Relaxed crystal structures

NbRh (Pmma), relaxed in r2SCAN:
{"group": "Pmma", "cell": {"a": 13.676, "b": 2.847, "c": 4.826}, "sites": [["Nb", "2e", 0.25, 0, 0.0477], ["Nb", "4i", 0.0846, 0, 0.671], ["Rh", "2f", 0.25, 0.5, 0.5356], ["Rh", "4j", 0.0827, 0.5, 0.173]]}

ReRh (Pmma), relaxed in PBEsol:
{"group": "Pmma", "cell": {"a": 4.33, "b": 2.684, "c": 4.771}, "sites": [["Re", "2e", 0.25, 0, 0.3374], ["Rh", "2f", 0.25, 0.5, 0.8365]]}

WRh (Pnma), relaxed in r2SCAN:
{"group": "Pnma", "cell": {"a": 4.798, "b": 4.405, "c": 5.551}, "sites": [["W", "4c", 0.0917, 0.25, 0.1228], ["Rh", "4c", 0.0827, 0.25, 0.6241]]}

ReRh (Pnma), no spin, relaxed in r2SCAN:
{"group": "Pnma", "cell": {"a": 4.688, "b": 4.336, "c": 5.529}, "sites": [["Re", "4c", 0.0746, 0.25, 0.1251], ["Rh", "4c", 0.0788, 0.25, 0.6248]]}

TaRh (Pmma), relaxed in r2SCAN:
{"group": "Pmma", "cell": {"a": 4.598, "b": 2.816, "c": 4.853}, "sites": [["Ta", "2e", 0.25, 0, 0.2958], ["Rh", "2f", 0.25, 0.5, 0.8081]]}

TaRh (P4/mmm), relaxed in r2SCAN:
{"group": "P4/mmm", "cell": {"a": 2.856, "c": 3.824}, "sites": [["Ta", "1a", 0, 0, 0], ["Rh", "1d", 0.5, 0.5, 0.5]]}

ReRh (Pnma), relaxed in r2SCAN:
{"group": "Pnma", "cell": {"a": 4.688, "b": 4.335, "c": 5.531}, "sites": [["Re", "4c", 0.0745, 0.25, 0.125], ["Rh", "4c", 0.0787, 0.25, 0.6249]]}

ReRh (Pbcm), relaxed in r2SCAN:
{"group": "Pbcm", "cell": {"a": 5.502, "b": 4.747, "c": 4.31}, "sites": [["Re", "4d", 0.1269, 0.0818, 0.25], ["Rh", "4d", 0.6216, 0.0875, 0.25]]}

ReRh (Pnma), relaxed in r2SCAN:
{"group": "Pnma", "cell": {"a": 9.377, "b": 4.341, "c": 5.513}, "sites": [["Re", "4c", 0.6639, 0.25, 0.0025], ["Re", "4c", 0.9142, 0.25, 0.2537], ["Rh", "4c", 0.664, 0.25, 0.5023], ["Rh", "4c", 0.9159, 0.25, 0.7515]]}

ReRh (Pmma), relaxed in r2SCAN:
{"group": "Pmma", "cell": {"a": 4.363, "b": 2.697, "c": 9.555}, "sites": [["Re", "2e", 0.25, 0, 0.6661], ["Re", "2f", 0.25, 0.5, 0.9224], ["Rh", "2e", 0.25, 0, 0.1658], ["Rh", "2f", 0.25, 0.5, 0.4195]]}
